Relaxed structures from a DFT study of Al on Zr's site at the I2 stacking fault on (0001) in Zr (P63/mmc)

They can include metastable forms and reference structures, such as a clean host or a free molecule. Learned potentials proposed many of the starting structures, and made any amorphous part.

A guest at one site (AlZr119), relaxed in r2SCAN:
120
Lattice="9.7341 -5.62 0 0 11.24 0 -1.6224 -0.9367 25.819" pbc="T T T"
Zr 6.494 -3.75 2.559
Zr 1.621 -0.936 2.581
Zr 4.866 -0.93 2.565
Zr 8.105 -0.941 2.564
Zr 0 1.872 2.581
Zr 3.239 1.87 2.559
Zr 6.494 1.869 2.564
Zr 1.627 4.679 2.565
Zr 4.866 4.69 2.564
Zr 8.112 4.683 2.582
Zr -0.001 7.499 2.559
Zr 3.238 7.49 2.564
Zr 4.86 -2.806 5.123
Zr 8.116 -2.811 5.144
Zr 3.243 -0.002 5.145
Zr 1.619 2.809 5.145
Zr 4.874 2.814 5.123
Zr 8.109 2.812 5.146
Zr -0.001 5.612 5.123
Zr 6.49 5.617 5.146
Zr 1.624 8.434 5.144
Zr -0.001 -0.001 5.173
Zr 6.488 0 5.153
Zr 3.244 5.619 5.153
Zr 6.452 -3.731 7.695
Zr 8.117 -0.961 7.728
Zr 4.838 -0.939 7.729
Zr 3.275 1.891 7.697
Zr 6.498 1.891 7.729
Zr 1.605 4.659 7.729
Zr 4.886 4.682 7.729
Zr -0.005 7.453 7.695
Zr 3.226 7.51 7.728
Zr 1.559 -0.907 7.779
Zr -0.006 1.804 7.779
Zr 8.163 4.713 7.779
Zr 8.144 -2.885 10.304
Zr 4.866 -2.816 10.306
Al -0.003 -0.002 10.318
Zr 3.154 -0.001 10.303
Zr 6.483 -0.003 10.295
Zr 1.576 2.732 10.303
Zr 4.858 2.805 10.307
Zr 8.152 2.88 10.306
Zr -0.006 5.622 10.306
Zr 3.239 5.616 10.295
Zr 6.57 5.62 10.306
Zr 1.574 8.496 10.304
Zr 8.152 -4.702 12.84
Zr 1.59 0.918 12.84
Zr 0.004 9.411 12.84
Zr 3.282 -1.89 12.915
Zr 6.514 -1.874 12.875
Zr 4.859 0.924 12.874
Zr 8.11 0.959 12.873
Zr 3.229 3.746 12.874
Zr 6.46 3.73 12.918
Zr 0.004 3.787 12.915
Zr 4.886 6.544 12.873
Zr 1.634 6.579 12.875
Zr 6.51 -3.755 15.447
Zr 3.233 1.867 15.449
Zr 0.003 7.515 15.447
Zr 1.62 -0.932 15.47
Zr 4.878 -0.937 15.477
Zr 8.117 -0.925 15.478
Zr 0.003 1.869 15.47
Zr 6.486 1.869 15.477
Zr 1.627 4.693 15.477
Zr 4.862 4.682 15.477
Zr 8.12 4.688 15.472
Zr 3.257 7.492 15.478
Zr 1.624 0.938 18.05
Zr 8.114 -4.683 18.05
Zr 3.246 -1.871 18.071
Zr 6.491 -1.876 18.057
Zr 4.866 0.939 18.059
Zr 8.115 0.941 18.057
Zr 0.002 3.747 18.071
Zr 3.246 3.744 18.059
Zr 6.49 3.747 18.071
Zr 1.62 6.559 18.057
Zr 4.872 6.558 18.057
Zr 0.002 9.368 18.05
Zr 6.491 -3.747 20.632
Zr 1.623 -0.935 20.639
Zr 4.869 -0.936 20.639
Zr 8.112 -0.936 20.638
Zr 0.001 1.873 20.639
Zr 3.245 1.873 20.633
Zr 6.49 1.874 20.639
Zr 1.624 4.685 20.639
Zr 4.868 4.684 20.639
Zr 8.113 4.684 20.64
Zr 0.001 7.495 20.632
Zr 3.245 7.494 20.638
Zr 8.111 -4.686 23.22
Zr 3.244 -1.873 23.224
Zr 6.49 -1.875 23.22
Zr 1.623 0.937 23.218
Zr 4.867 0.937 23.22
Zr 8.112 0.936 23.218
Zr -0.001 3.746 23.224
Zr 3.245 3.746 23.22
Zr 6.491 3.747 23.227
Zr 1.621 6.558 23.22
Zr 4.867 6.557 23.218
Zr -0.002 9.367 23.22
Zr 3.247 -3.747 25.801
Zr 6.493 -3.748 25.8
Zr -1.621 -0.936 25.809
Zr 1.622 -0.937 25.801
Zr 4.869 -0.936 25.802
Zr 0 1.873 25.801
Zr 3.245 1.874 25.799
Zr 6.49 1.876 25.802
Zr -1.621 4.686 25.801
Zr 1.624 4.684 25.802
Zr 4.869 4.683 25.802
Zr 0 7.497 25.8

A guest at one site (AlZr119), relaxed in r2SCAN:
120
Lattice="9.7341 -5.62 0 0 11.24 0 -1.6224 -0.9367 25.819" pbc="T T T"
Zr 4.867 2.81 -0.001
Zr 6.49 -3.747 2.575
Zr 1.633 -0.928 2.571
Zr 4.854 -0.928 2.571
Zr 8.117 -0.94 2.555
Zr 0.012 1.878 2.571
Zr 3.242 1.872 2.599
Zr 6.476 1.877 2.571
Zr 1.623 4.668 2.571
Zr 4.863 4.67 2.571
Zr 8.102 4.678 2.554
Zr 0 7.494 2.575
Zr 3.244 7.5 2.555
Zr 4.863 -2.783 5.133
Zr 8.137 -2.822 5.135
Zr -0.043 -0.025 5.115
Zr 6.526 -0.025 5.117
Zr 8.083 2.797 5.135
Zr 0.021 5.603 5.133
Zr 6.463 5.602 5.135
Zr 3.242 5.664 5.117
Zr 1.624 8.458 5.135
Zr 3.242 0.059 5.198
Zr 1.672 2.778 5.198
Zr 4.814 2.779 5.197
Zr 6.485 -3.749 7.711
Zr 8.143 -0.959 7.722
Zr 1.602 -0.874 7.714
Zr 4.878 -0.876 7.713
Zr 0.044 1.825 7.714
Zr 6.435 1.824 7.714
Al 3.239 1.87 7.726
Zr 1.68 4.662 7.713
Zr 4.797 4.66 7.714
Zr 8.071 4.66 7.721
Zr -0.004 7.49 7.711
Zr 3.241 7.532 7.722
Zr 3.24 0.045 10.241
Zr 1.659 2.784 10.241
Zr 4.821 2.783 10.24
Zr 4.874 -2.782 10.297
Zr 8.128 -2.839 10.295
Zr -0.042 -0.025 10.321
Zr 6.52 -0.024 10.322
Zr 8.085 2.781 10.294
Zr 0.028 5.612 10.297
Zr 6.45 5.611 10.294
Zr 3.239 5.659 10.322
Zr 1.605 8.458 10.295
Zr 8.106 -4.684 12.897
Zr 3.25 -1.852 12.855
Zr 6.503 -1.877 12.899
Zr 1.633 0.943 12.869
Zr 4.866 0.942 12.869
Zr 8.127 0.936 12.899
Zr 0.021 3.74 12.855
Zr 3.249 3.743 12.869
Zr 6.478 3.74 12.855
Zr 1.626 6.571 12.899
Zr 4.874 6.57 12.899
Zr -0.003 9.362 12.897
Zr 6.494 -3.745 15.492
Zr 1.628 -0.932 15.464
Zr 4.87 -0.931 15.465
Zr 8.126 -0.938 15.474
Zr 0.006 1.876 15.464
Zr 3.249 1.876 15.464
Zr 6.492 1.877 15.465
Zr 1.629 4.684 15.465
Zr 4.871 4.684 15.465
Zr 8.108 4.681 15.472
Zr 0.004 7.497 15.492
Zr 3.25 7.506 15.474
Zr 8.116 -4.683 18.067
Zr 3.246 -1.87 18.061
Zr 6.49 -1.87 18.068
Zr 1.623 0.937 18.063
Zr 4.869 0.938 18.063
Zr 8.111 0.937 18.068
Zr 0.003 3.746 18.061
Zr 3.246 3.748 18.063
Zr 6.49 3.747 18.061
Zr 1.625 6.556 18.068
Zr 4.867 6.556 18.068
Zr 0.003 9.37 18.067
Zr 6.491 -3.746 20.645
Zr 1.624 -0.933 20.642
Zr 4.869 -0.935 20.64
Zr 8.114 -0.938 20.642
Zr 0.004 1.873 20.642
Zr 3.246 1.874 20.643
Zr 6.489 1.874 20.641
Zr 1.624 4.684 20.64
Zr 4.868 4.683 20.641
Zr 8.112 4.684 20.64
Zr 0.002 7.494 20.645
Zr 3.245 7.496 20.642
Zr 8.113 -4.683 23.225
Zr 3.243 -1.873 23.224
Zr 6.488 -1.873 23.226
Zr 1.623 0.937 23.229
Zr 4.867 0.938 23.225
Zr 8.111 0.937 23.226
Zr 0 3.745 23.224
Zr 3.246 3.746 23.225
Zr 6.491 3.747 23.224
Zr 1.622 6.555 23.226
Zr 4.867 6.556 23.226
Zr 0.001 9.368 23.225
Zr 6.492 -3.751 25.805
Zr 3.249 -3.744 25.804
Zr -1.618 -0.934 25.803
Zr 1.622 -0.935 25.816
Zr 4.863 -0.934 25.803
Zr 0.001 1.873 25.816
Zr 6.49 1.869 25.805
Zr -1.617 4.686 25.804
Zr 1.623 4.679 25.803
Zr 4.864 4.686 25.805
Zr -0.003 7.497 25.805

A guest at one site (AlZr119), relaxed in r2SCAN:
120
Lattice="9.7341 -5.62 0 0 11.24 0 -1.6224 -0.9367 25.819" pbc="T T T"
Zr 3.244 0.062 0.035
Zr 1.676 2.778 0.035
Zr 4.813 2.779 0.035
Zr 6.488 -3.746 2.559
Zr 1.623 -0.865 2.557
Zr 4.864 -0.866 2.556
Zr 8.132 -0.949 2.557
Zr 0.062 1.839 2.557
Zr 6.425 1.838 2.556
Al 3.243 1.872 2.553
Zr 1.682 4.645 2.556
Zr 4.805 4.645 2.556
Zr 8.089 4.67 2.556
Zr 0 7.492 2.559
Zr 3.245 7.517 2.557
Zr 4.862 -2.774 5.118
Zr 8.144 -2.826 5.117
Zr -0.039 -0.023 5.145
Zr 6.522 -0.022 5.145
Zr 3.242 0.066 5.069
Zr 1.679 2.775 5.069
Zr 4.808 2.776 5.069
Zr 8.075 2.793 5.118
Zr 0.029 5.597 5.118
Zr 6.456 5.597 5.118
Zr 3.242 5.659 5.145
Zr 1.624 8.466 5.117
Zr 6.485 -3.749 7.691
Zr 1.63 -0.929 7.707
Zr 4.847 -0.93 7.708
Zr 8.108 -0.941 7.713
Zr 0.01 1.876 7.707
Zr 3.241 1.871 7.683
Zr 6.47 1.877 7.707
Zr 1.618 4.662 7.708
Zr 4.861 4.664 7.707
Zr 8.104 4.679 7.713
Zr -0.005 7.491 7.691
Zr 3.24 7.492 7.713
Zr 4.864 -2.817 10.293
Zr 8.104 -2.812 10.292
Zr -0.002 -0.001 10.303
Zr 3.24 -0.002 10.287
Zr 6.482 -0.002 10.302
Zr 1.618 2.807 10.287
Zr 4.862 2.807 10.287
Zr 8.111 2.807 10.293
Zr -0.008 5.621 10.293
Zr 3.239 5.614 10.302
Zr 6.486 5.621 10.293
Zr 1.616 8.424 10.292
Zr 8.116 -4.679 12.89
Zr 3.249 -1.87 12.886
Zr 6.495 -1.872 12.89
Zr 1.626 0.939 12.892
Zr 4.872 0.94 12.89
Zr 8.118 0.939 12.891
Zr 0.005 3.749 12.886
Zr 3.25 3.749 12.89
Zr 6.496 3.75 12.887
Zr 1.626 6.561 12.89
Zr 4.872 6.56 12.891
Zr 0.005 9.368 12.89
Zr 6.495 -3.745 15.483
Zr 1.628 -0.933 15.483
Zr 4.872 -0.933 15.479
Zr 8.119 -0.935 15.481
Zr 0.006 1.877 15.483
Zr 3.25 1.876 15.485
Zr 6.494 1.876 15.481
Zr 1.628 4.686 15.479
Zr 4.872 4.686 15.481
Zr 8.118 4.687 15.48
Zr 0.004 7.498 15.483
Zr 3.25 7.499 15.481
Zr 8.114 -4.683 18.074
Zr 3.246 -1.872 18.073
Zr 6.491 -1.872 18.073
Zr 1.624 0.938 18.077
Zr 4.869 0.939 18.074
Zr 8.113 0.938 18.075
Zr 0.001 3.747 18.073
Zr 3.247 3.747 18.074
Zr 6.493 3.749 18.072
Zr 1.624 6.557 18.073
Zr 4.869 6.557 18.075
Zr 0.002 9.369 18.074
Zr 4.866 -0.934 20.646
Zr 1.624 4.681 20.646
Zr 8.116 4.686 20.647
Zr 6.49 -3.748 20.651
Zr 1.623 -0.935 20.659
Zr 8.114 -0.934 20.651
Zr 0.002 1.873 20.659
Zr 3.245 1.873 20.661
Zr 6.492 1.872 20.651
Zr 4.867 4.686 20.651
Zr -0.001 7.494 20.651
Zr 3.248 7.494 20.651
Zr 8.123 -4.678 23.232
Zr 3.234 -1.865 23.231
Zr 6.496 -1.877 23.224
Zr 4.856 0.942 23.232
Zr 8.112 0.937 23.246
Zr 0.002 3.733 23.231
Zr 3.243 3.734 23.232
Zr 6.482 3.742 23.223
Zr 1.623 6.564 23.224
Zr 4.868 6.557 23.246
Zr 0.01 9.374 23.232
Zr 1.621 0.936 23.258
Zr 6.521 -3.762 25.809
Zr 3.243 -3.712 25.808
Zr 4.9 -0.956 25.782
Zr 6.458 1.857 25.809
Zr -1.593 4.665 25.808
Zr 1.622 4.721 25.782
Zr 4.838 4.664 25.809
Zr 8.077 4.663 25.78
Zr 0.002 7.528 25.809

A guest at one site (AlZr119), relaxed in r2SCAN:
120
Lattice="9.7341 -5.62 0 0 11.24 0 -1.6224 -0.9367 25.819" pbc="T T T"
Zr 8.114 -0.971 2.546
Zr 1.569 -0.906 2.5
Zr 4.834 -0.923 2.545
Zr 0 1.812 2.5
Zr 6.518 1.893 2.544
Zr 1.618 4.648 2.545
Zr 4.898 4.698 2.544
Zr 8.164 4.714 2.499
Zr 3.216 7.512 2.546
Zr 6.455 -3.727 2.571
Zr 3.279 1.893 2.572
Zr 0 7.454 2.571
Zr 4.86 -2.808 5.128
Zr 8.121 -2.819 5.118
Zr -0.001 -0.001 5.092
Zr 3.231 -0.006 5.117
Zr 6.487 -0.001 5.105
Zr 1.61 2.801 5.117
Zr 4.873 2.813 5.129
Zr 8.112 2.821 5.118
Zr -0.002 5.612 5.128
Zr 3.242 5.618 5.105
Zr 6.499 5.615 5.118
Zr 1.619 8.442 5.118
Zr 6.488 -3.751 7.713
Zr 1.619 -0.94 7.699
Zr 4.864 -0.936 7.708
Zr 8.102 -0.94 7.708
Zr -0.005 1.872 7.699
Zr 3.236 1.869 7.711
Zr 6.487 1.866 7.708
Zr 1.621 4.68 7.708
Zr 4.86 4.684 7.708
Zr 8.106 4.68 7.696
Zr -0.005 7.495 7.713
Zr 3.237 7.487 7.708
Zr 4.862 -2.813 10.3
Zr 8.108 -2.813 10.301
Zr -0.007 -0.004 10.295
Zr 3.24 -0.003 10.299
Zr 6.485 -0.003 10.299
Zr 1.617 2.807 10.299
Zr 4.861 2.806 10.299
Zr 8.106 2.807 10.3
Zr -0.005 5.617 10.3
Zr 3.239 5.617 10.299
Zr 6.484 5.616 10.3
Zr 1.618 8.428 10.301
Zr 8.117 -4.683 12.895
Zr 3.251 -1.87 12.895
Zr 6.496 -1.871 12.894
Zr 1.625 0.938 12.89
Zr 4.872 0.939 12.893
Zr 8.117 0.94 12.893
Zr 3.249 3.75 12.893
Zr 6.494 3.749 12.898
Zr 0.006 3.75 12.895
Zr 1.628 6.561 12.894
Zr 4.872 6.56 12.893
Zr 0.003 9.371 12.895
Zr 6.494 -3.743 15.485
Zr 1.627 -0.933 15.485
Zr 4.872 -0.932 15.488
Zr 8.117 -0.933 15.486
Zr 0.006 1.876 15.485
Zr 3.25 1.876 15.484
Zr 6.493 1.874 15.486
Zr 1.629 4.686 15.488
Zr 4.869 4.686 15.486
Zr 8.115 4.685 15.488
Zr 0.005 7.496 15.485
Zr 3.25 7.497 15.486
Zr 8.114 -4.682 18.087
Zr 3.247 -1.87 18.078
Zr 6.487 -1.873 18.078
Zr 1.621 0.936 18.074
Zr 4.87 0.935 18.079
Zr 8.113 0.941 18.074
Zr 0.004 3.747 18.078
Zr 6.491 3.747 18.088
Zr 3.245 3.75 18.079
Zr 1.622 6.555 18.078
Zr 4.872 6.555 18.074
Zr 0.002 9.367 18.087
Zr 8.112 -0.943 20.643
Zr 3.252 1.878 20.644
Zr 3.239 7.497 20.643
Zr 6.501 -3.754 20.654
Zr 1.612 -0.94 20.654
Zr 4.868 -0.937 20.666
Zr -0.008 1.867 20.654
Zr 6.492 1.886 20.653
Zr 1.622 4.684 20.666
Zr 4.879 4.679 20.653
Zr 8.115 4.685 20.677
Zr 0 7.507 20.654
Zr 3.214 -1.858 23.233
Zr 6.492 -1.908 23.233
Zr 8.112 0.898 23.207
Zr 1.658 0.957 23.206
Zr 4.897 0.956 23.233
Zr -0.002 3.712 23.233
Zr 3.277 3.763 23.233
Zr 1.594 6.576 23.233
Zr 4.834 6.577 23.207
Zr 8.112 -4.746 23.278
Zr 6.543 3.778 23.277
Zr -0.054 9.398 23.278
Zr 6.492 -3.818 25.797
Zr 8.111 -0.961 25.796
Al -1.622 -0.936 25.798
Zr 1.559 -0.903 25.797
Zr 4.867 -0.937 25.797
Zr -0.003 1.801 25.797
Zr 3.266 1.886 25.796
Zr 6.551 1.912 25.797
Zr 1.622 4.684 25.797
Zr 4.931 4.717 25.797
Zr -0.06 7.531 25.797
Zr 3.223 7.505 25.796
